Relaxed structures from a DFT study of the reaction Sb (adatom) + Si (top layer) → Sb (top layer) + Si (adatom) (incorporation of an adatom) on clean Si(001)-2×1, strained by −3.0% in its plane

They can include metastable forms, forms that only their symmetry keeps from distorting, and reference structures, such as a clean host or a free molecule. Many lattices were held, and may come from another functional. Learned potentials proposed many of the starting structures, and made any amorphous part.

A slab (32 H, 1 Sb and 112 Si atoms, net moment 1 μB), relaxed in r2SCAN+rVV10 with the first 64 atoms held:
145
Lattice="14.9135 0 0 0 14.9135 0 0 0 25" pbc="T T F"
H 1.864 0.753 6
H 5.593 0.753 6
H 9.321 0.753 6
H 13.049 0.753 6
H 1.864 2.975 6
H 5.593 2.975 6
H 9.321 2.975 6
H 13.049 2.975 6
H 1.864 4.482 6
H 5.593 4.482 6
H 9.321 4.482 6
H 13.049 4.482 6
H 1.864 6.704 6
H 5.593 6.704 6
H 9.321 6.704 6
H 13.049 6.704 6
H 1.864 8.21 6
H 5.593 8.21 6
H 9.321 8.21 6
H 13.049 8.21 6
H 1.864 10.432 6
H 5.593 10.432 6
H 9.321 10.432 6
H 13.049 10.432 6
H 1.864 11.938 6
H 5.593 11.938 6
H 9.321 11.938 6
H 13.049 11.938 6
H 1.864 14.16 6
H 5.593 14.16 6
H 9.321 14.16 6
H 13.049 14.16 6
Si 1.864 1.864 6.993
Si 5.593 1.864 6.993
Si 9.321 1.864 6.993
Si 13.049 1.864 6.993
Si 1.864 5.593 6.993
Si 5.593 5.593 6.993
Si 9.321 5.593 6.993
Si 13.049 5.593 6.993
Si 1.864 9.321 6.993
Si 5.593 9.321 6.993
Si 9.321 9.321 6.993
Si 13.049 9.321 6.993
Si 1.864 13.049 6.993
Si 5.593 13.049 6.993
Si 9.321 13.049 6.993
Si 13.049 13.049 6.993
Si 0 1.864 8.38
Si 3.728 1.864 8.38
Si 7.457 1.864 8.38
Si 11.185 1.864 8.38
Si 0 5.593 8.38
Si 3.728 5.593 8.38
Si 7.457 5.593 8.38
Si 11.185 5.593 8.38
Si 0 9.321 8.38
Si 3.728 9.321 8.38
Si 7.457 9.321 8.38
Si 11.185 9.321 8.38
Si 0 13.049 8.38
Si 3.728 13.049 8.38
Si 7.457 13.049 8.38
Si 11.185 13.049 8.38
Si 0 0.011 9.745
Si 14.867 11.176 9.75
Si 3.782 0.001 9.76
Si 7.437 0.003 9.763
Si 11.234 -0.001 9.763
Si 3.751 3.729 9.758
Si 7.417 3.723 9.784
Si 11.2 3.724 9.773
Si 14.856 3.727 9.767
Si 3.787 7.455 9.767
Si 7.443 7.46 9.777
Si 11.236 7.459 9.774
Si 14.88 7.463 9.777
Si 3.739 11.182 9.758
Si 7.4 11.182 9.774
Si 11.191 11.187 9.767
Si 1.886 -0.001 11.063
Si 1.848 3.731 11.055
Si 9.315 3.717 11.115
Si 1.883 7.462 11.061
Si 9.349 7.476 11.092
Si 1.838 11.183 11.062
Si 9.296 11.15 11.09
Si 9.338 14.888 11.072
Si 13.094 0.042 11.189
Si 5.565 3.735 11.235
Si 13.023 3.734 11.241
Si 5.615 7.451 11.246
Si 5.55 11.162 11.225
Si 13.039 11.166 11.197
Si 5.61 14.91 11.226
Si 13.054 7.489 11.265
Si 1.87 1.868 12.416
Si 1.867 5.593 12.416
Si 9.298 5.608 12.444
Si 1.857 9.322 12.431
Si 1.832 13.048 12.422
Si 9.231 13.029 12.438
Si 9.357 1.814 12.468
Si 9.32 9.317 12.493
Si 13.113 13.069 12.535
Si 5.568 1.863 12.646
Si 5.533 13.036 12.627
Si 13.07 1.868 12.672
Si 5.599 5.583 12.68
Si 13.065 5.602 12.661
Si 5.596 9.313 12.674
Si 13.017 9.362 12.709
Si 11.15 13.081 13.745
Si 7.513 1.952 13.946
Si 3.636 1.738 13.974
Si 11.153 1.756 14.031
Si 0.102 1.995 13.967
Si 0.096 5.485 13.966
Si 7.559 5.501 13.969
Si 3.642 5.703 13.965
Si 11.11 5.664 13.953
Si 3.643 9.199 13.971
Si 7.543 9.417 13.965
Si 0.075 9.458 13.977
Si 7.432 12.839 13.96
Si 0.045 12.941 13.972
Si 3.609 13.152 13.954
Si 11.071 9.467 14.057
Si 0.972 -0.001 14.707
Si 2.739 3.725 14.714
Si 0.98 7.475 14.717
Si 2.72 11.171 14.711
Si 8.247 14.836 14.664
Si 10.166 3.719 14.761
Si 10.473 7.522 15.195
Si 10.214 11.354 15.215
Si 10.505 14.788 15.299
Si 0.534 3.739 15.507
Si 7.952 3.706 15.455
Si 3.188 7.452 15.497
Si 0.51 11.203 15.508
Si 7.841 11.156 15.521
Si 3.179 14.895 15.497
Sb 7.868 7.455 15.642
Si 11.751 12.906 16.051

A slab (32 H, 1 Sb and 112 Si atoms, net moment 1 μB), relaxed in r2SCAN+rVV10 with the first 64 atoms held:
145
Lattice="14.9135 0 0 0 14.9135 0 0 0 25" pbc="T T F"
H 1.864 0.753 6
H 5.593 0.753 6
H 9.321 0.753 6
H 13.049 0.753 6
H 1.864 2.975 6
H 5.593 2.975 6
H 9.321 2.975 6
H 13.049 2.975 6
H 1.864 4.482 6
H 5.593 4.482 6
H 9.321 4.482 6
H 13.049 4.482 6
H 1.864 6.704 6
H 5.593 6.704 6
H 9.321 6.704 6
H 13.049 6.704 6
H 1.864 8.21 6
H 5.593 8.21 6
H 9.321 8.21 6
H 13.049 8.21 6
H 1.864 10.432 6
H 5.593 10.432 6
H 9.321 10.432 6
H 13.049 10.432 6
H 1.864 11.938 6
H 5.593 11.938 6
H 9.321 11.938 6
H 13.049 11.938 6
H 1.864 14.16 6
H 5.593 14.16 6
H 9.321 14.16 6
H 13.049 14.16 6
Si 1.864 1.864 6.993
Si 5.593 1.864 6.993
Si 9.321 1.864 6.993
Si 13.049 1.864 6.993
Si 1.864 5.593 6.993
Si 5.593 5.593 6.993
Si 9.321 5.593 6.993
Si 13.049 5.593 6.993
Si 1.864 9.321 6.993
Si 5.593 9.321 6.993
Si 9.321 9.321 6.993
Si 13.049 9.321 6.993
Si 1.864 13.049 6.993
Si 5.593 13.049 6.993
Si 9.321 13.049 6.993
Si 13.049 13.049 6.993
Si 0 1.864 8.38
Si 3.728 1.864 8.38
Si 7.457 1.864 8.38
Si 11.185 1.864 8.38
Si 0 5.593 8.38
Si 3.728 5.593 8.38
Si 7.457 5.593 8.38
Si 11.185 5.593 8.38
Si 0 9.321 8.38
Si 3.728 9.321 8.38
Si 7.457 9.321 8.38
Si 11.185 9.321 8.38
Si 0 13.049 8.38
Si 3.728 13.049 8.38
Si 7.457 13.049 8.38
Si 11.185 13.049 8.38
Si 7.465 3.718 9.744
Si 11.212 7.46 9.749
Si 3.749 0.005 9.772
Si 7.393 0 9.769
Si 14.868 0.006 9.78
Si 3.776 3.727 9.761
Si 11.236 3.727 9.768
Si 14.894 3.725 9.763
Si 3.738 7.455 9.767
Si 7.415 7.466 9.75
Si 14.851 7.458 9.77
Si 3.779 11.185 9.776
Si 7.424 11.181 9.778
Si 11.235 11.187 9.772
Si 14.906 11.184 9.775
Si 11.202 14.911 9.761
Si 9.314 7.458 11.041
Si 1.856 0.023 11.098
Si 9.341 3.74 11.081
Si 1.88 3.75 11.073
Si 1.833 7.48 11.077
Si 1.893 11.169 11.098
Si 9.331 11.173 11.076
Si 9.297 14.908 11.06
Si 5.64 3.685 11.177
Si 13.071 3.728 11.229
Si 5.586 7.489 11.2
Si 13.012 7.476 11.233
Si 13.075 11.193 11.234
Si 13.02 14.906 11.235
Si 5.6 11.162 11.265
Si 5.563 14.901 11.253
Si 9.326 1.86 12.422
Si 1.781 5.609 12.438
Si 9.334 5.621 12.42
Si 9.357 9.294 12.419
Si 9.319 13.047 12.429
Si 1.876 13.057 12.438
Si 1.899 1.913 12.468
Si 5.648 5.574 12.514
Si 1.896 9.308 12.483
Si 12.994 5.598 12.633
Si 5.621 1.866 12.669
Si 13.033 1.858 12.652
Si 5.538 9.295 12.715
Si 13.047 9.342 12.664
Si 5.594 13.036 12.685
Si 13.056 13.052 12.674
Si 3.703 5.573 13.744
Si 7.522 5.62 13.904
Si 7.552 9.281 13.904
Si 7.557 1.717 13.981
Si 0.065 1.752 13.957
Si 3.702 1.967 14.021
Si 11.097 1.975 13.973
Si 11.069 5.517 13.958
Si 14.897 5.801 13.96
Si 0.074 9.214 13.966
Si 11.094 9.41 13.959
Si 3.65 12.899 13.996
Si 11.102 12.942 13.972
Si 0.096 13.166 13.976
Si 7.544 13.18 13.988
Si 3.604 9.275 14.085
Si 10.193 -0.001 14.721
Si 8.477 3.684 14.699
Si 0.785 3.797 14.675
Si 0.988 11.178 14.731
Si 8.489 11.223 14.71
Si 2.764 14.89 14.75
Si 10.626 7.465 15.126
Si 2.816 7.325 15.2
Si 3.05 3.855 15.287
Si 0.55 0.014 15.49
Si 10.671 3.744 15.476
Si 0.44 7.484 15.528
Si 3.186 11.139 15.507
Si 10.683 11.177 15.479
Si 7.991 14.908 15.531
Sb 8.016 7.447 15.678
Si 4.297 5.726 16.055

A slab (32 H, 1 Sb and 112 Si atoms, net moment 1 μB), relaxed in r2SCAN+rVV10 with the first 64 atoms held:
145
Lattice="14.9135 0 0 0 14.9135 0 0 0 25" pbc="T T F"
H 1.864 0.753 6
H 5.593 0.753 6
H 9.321 0.753 6
H 13.049 0.753 6
H 1.864 2.975 6
H 5.593 2.975 6
H 9.321 2.975 6
H 13.049 2.975 6
H 1.864 4.482 6
H 5.593 4.482 6
H 9.321 4.482 6
H 13.049 4.482 6
H 1.864 6.704 6
H 5.593 6.704 6
H 9.321 6.704 6
H 13.049 6.704 6
H 1.864 8.21 6
H 5.593 8.21 6
H 9.321 8.21 6
H 13.049 8.21 6
H 1.864 10.432 6
H 5.593 10.432 6
H 9.321 10.432 6
H 13.049 10.432 6
H 1.864 11.938 6
H 5.593 11.938 6
H 9.321 11.938 6
H 13.049 11.938 6
H 1.864 14.16 6
H 5.593 14.16 6
H 9.321 14.16 6
H 13.049 14.16 6
Si 1.864 1.864 6.993
Si 5.593 1.864 6.993
Si 9.321 1.864 6.993
Si 13.049 1.864 6.993
Si 1.864 5.593 6.993
Si 5.593 5.593 6.993
Si 9.321 5.593 6.993
Si 13.049 5.593 6.993
Si 1.864 9.321 6.993
Si 5.593 9.321 6.993
Si 9.321 9.321 6.993
Si 13.049 9.321 6.993
Si 1.864 13.049 6.993
Si 5.593 13.049 6.993
Si 9.321 13.049 6.993
Si 13.049 13.049 6.993
Si 0 1.864 8.38
Si 3.728 1.864 8.38
Si 7.457 1.864 8.38
Si 11.185 1.864 8.38
Si 0 5.593 8.38
Si 3.728 5.593 8.38
Si 7.457 5.593 8.38
Si 11.185 5.593 8.38
Si 0 9.321 8.38
Si 3.728 9.321 8.38
Si 7.457 9.321 8.38
Si 11.185 9.321 8.38
Si 0 13.049 8.38
Si 3.728 13.049 8.38
Si 7.457 13.049 8.38
Si 11.185 13.049 8.38
Si 3.77 -0.001 9.767
Si 7.415 0.005 9.77
Si 14.904 0 9.772
Si 3.737 3.73 9.764
Si 7.419 3.722 9.758
Si 11.186 3.727 9.763
Si 14.846 3.728 9.766
Si 3.779 7.459 9.76
Si 7.468 7.461 9.755
Si 11.244 7.456 9.763
Si 14.899 7.462 9.762
Si 3.752 11.179 9.774
Si 7.404 11.184 9.776
Si 11.201 11.187 9.765
Si 14.87 11.18 9.78
Si 11.24 14.912 9.762
Si 9.332 14.905 11.048
Si 1.888 0.012 11.095
Si 1.83 3.705 11.068
Si 9.298 3.752 11.092
Si 1.884 7.44 11.073
Si 9.36 7.443 11.082
Si 1.858 11.158 11.098
Si 9.305 11.165 11.08
Si 5.585 0.017 11.25
Si 5.583 3.705 11.199
Si 13.002 3.717 11.224
Si 5.634 7.511 11.183
Si 13.077 7.472 11.226
Si 13.022 11.196 11.232
Si 13.075 14.902 11.229
Si 5.568 11.191 11.255
Si 9.325 1.86 12.408
Si 1.777 5.574 12.425
Si 9.318 9.298 12.438
Si 1.87 13.039 12.435
Si 9.321 13.051 12.42
Si 1.881 1.876 12.472
Si 5.641 5.619 12.518
Si 9.308 5.593 12.493
Si 1.904 9.272 12.478
Si 13.053 1.847 12.645
Si 13.006 5.597 12.621
Si 5.501 1.883 12.688
Si 5.638 9.325 12.687
Si 13.028 9.338 12.653
Si 13.045 13.049 12.677
Si 5.582 13.066 12.674
Si 3.69 5.618 13.739
Si 11.108 1.728 13.941
Si 7.49 1.869 13.899
Si 7.483 5.647 13.94
Si 0.069 1.973 13.964
Si 14.905 5.391 13.953
Si 11.127 5.792 13.999
Si 3.712 9.218 14.027
Si 11.092 9.221 13.972
Si 0.061 9.437 13.961
Si 7.592 9.393 13.97
Si 0.09 12.931 13.973
Si 7.535 12.934 13.964
Si 3.643 13.197 13.993
Si 11.092 13.175 13.978
Si 3.584 1.911 14.077
Si 0.983 0.004 14.726
Si 10.361 3.761 14.685
Si 0.792 7.396 14.678
Si 10.164 11.197 14.7
Si 8.474 14.878 14.717
Si 2.763 11.205 14.753
Si 8.082 3.739 15.101
Si 2.801 3.862 15.191
Si 3.057 7.331 15.294
Si 3.178 0.047 15.5
Si 10.673 0.014 15.518
Si 0.428 3.705 15.524
Si 10.7 7.509 15.537
Si 0.547 11.174 15.491
Si 7.963 11.181 15.463
Sb 7.948 7.487 15.672
Si 4.295 5.444 16.05

A slab (32 H, 1 Sb and 112 Si atoms, net moment 1 μB), relaxed in r2SCAN+rVV10 with the first 64 atoms held:
145
Lattice="14.9135 0 0 0 14.9135 0 0 0 25" pbc="T T F"
H 1.864 0.753 6
H 5.593 0.753 6
H 9.321 0.753 6
H 13.049 0.753 6
H 1.864 2.975 6
H 5.593 2.975 6
H 9.321 2.975 6
H 13.049 2.975 6
H 1.864 4.482 6
H 5.593 4.482 6
H 9.321 4.482 6
H 13.049 4.482 6
H 1.864 6.704 6
H 5.593 6.704 6
H 9.321 6.704 6
H 13.049 6.704 6
H 1.864 8.21 6
H 5.593 8.21 6
H 9.321 8.21 6
H 13.049 8.21 6
H 1.864 10.432 6
H 5.593 10.432 6
H 9.321 10.432 6
H 13.049 10.432 6
H 1.864 11.938 6
H 5.593 11.938 6
H 9.321 11.938 6
H 13.049 11.938 6
H 1.864 14.16 6
H 5.593 14.16 6
H 9.321 14.16 6
H 13.049 14.16 6
Si 1.864 1.864 6.993
Si 5.593 1.864 6.993
Si 9.321 1.864 6.993
Si 13.049 1.864 6.993
Si 1.864 5.593 6.993
Si 5.593 5.593 6.993
Si 9.321 5.593 6.993
Si 13.049 5.593 6.993
Si 1.864 9.321 6.993
Si 5.593 9.321 6.993
Si 9.321 9.321 6.993
Si 13.049 9.321 6.993
Si 1.864 13.049 6.993
Si 5.593 13.049 6.993
Si 9.321 13.049 6.993
Si 13.049 13.049 6.993
Si 0 1.864 8.38
Si 3.728 1.864 8.38
Si 7.457 1.864 8.38
Si 11.185 1.864 8.38
Si 0 5.593 8.38
Si 3.728 5.593 8.38
Si 7.457 5.593 8.38
Si 11.185 5.593 8.38
Si 0 9.321 8.38
Si 3.728 9.321 8.38
Si 7.457 9.321 8.38
Si 11.185 9.321 8.38
Si 0 13.049 8.38
Si 3.728 13.049 8.38
Si 7.457 13.049 8.38
Si 11.185 13.049 8.38
Si 11.232 7.447 9.748
Si 11.175 11.196 9.744
Si 7.435 0.001 9.759
Si 11.247 0 9.768
Si 3.739 3.73 9.776
Si 7.407 3.728 9.771
Si 11.216 3.734 9.778
Si 14.864 3.729 9.775
Si 3.797 7.455 9.769
Si 7.442 7.454 9.758
Si 14.908 7.458 9.768
Si 3.748 11.188 9.763
Si 7.404 11.186 9.766
Si 14.867 11.186 9.76
Si 3.768 14.907 9.777
Si 14.889 14.908 9.773
Si 9.341 0.007 11.054
Si 1.837 3.741 11.097
Si 9.309 3.746 11.077
Si 1.901 7.43 11.075
Si 9.347 7.457 11.055
Si 1.849 11.16 11.073
Si 9.297 11.174 11.079
Si 1.868 14.888 11.097
Si 5.614 0.006 11.23
Si 5.569 3.724 11.237
Si 5.635 7.438 11.236
Si 13.057 7.426 11.2
Si 5.57 11.183 11.23
Si 13.001 11.235 11.174
Si 13.074 0.015 11.254
Si 13.043 3.752 11.262
Si 1.85 1.854 12.438
Si 9.319 1.867 12.42
Si 9.3 5.616 12.434
Si 1.95 9.3 12.434
Si 9.319 9.301 12.43
Si 9.31 13.057 12.414
Si 1.842 5.6 12.481
Si 12.993 9.345 12.507
Si 1.822 12.997 12.468
Si 5.649 9.315 12.641
Si 5.597 13.056 12.648
Si 5.582 1.859 12.668
Si 13.044 1.882 12.686
Si 5.605 5.574 12.674
Si 13.113 5.619 12.71
Si 13.016 13.05 12.671
Si 0.027 9.343 13.738
Si 11.118 5.632 13.934
Si 11.141 9.305 13.932
Si 3.631 1.746 13.973
Si 11.088 1.749 13.979
Si 0.075 2.016 13.997
Si 7.536 1.964 13.96
Si 7.562 5.506 13.962
Si 3.66 5.7 13.969
Si 3.742 9.116 13.964
Si 7.582 9.407 13.953
Si 0.021 12.946 14.023
Si 7.537 12.953 13.961
Si 3.655 13.16 13.959
Si 11.073 13.191 13.976
Si 0.131 5.636 14.08
Si 8.451 0.003 14.714
Si 2.744 3.736 14.73
Si 10.141 3.703 14.728
Si 2.931 11.118 14.682
Si 10.146 11.227 14.714
Si 0.961 0.025 14.751
Si 10.489 7.472 15.189
Si 0.91 7.587 15.197
Si 0.663 11.056 15.294
Si 10.653 0.011 15.522
Si 7.938 3.726 15.469
Si 0.547 3.775 15.506
Si 3.286 7.43 15.528
Si 7.943 11.186 15.464
Si 3.176 14.9 15.49
Sb 7.875 7.462 15.64
Si 14.327 9.172 16.043
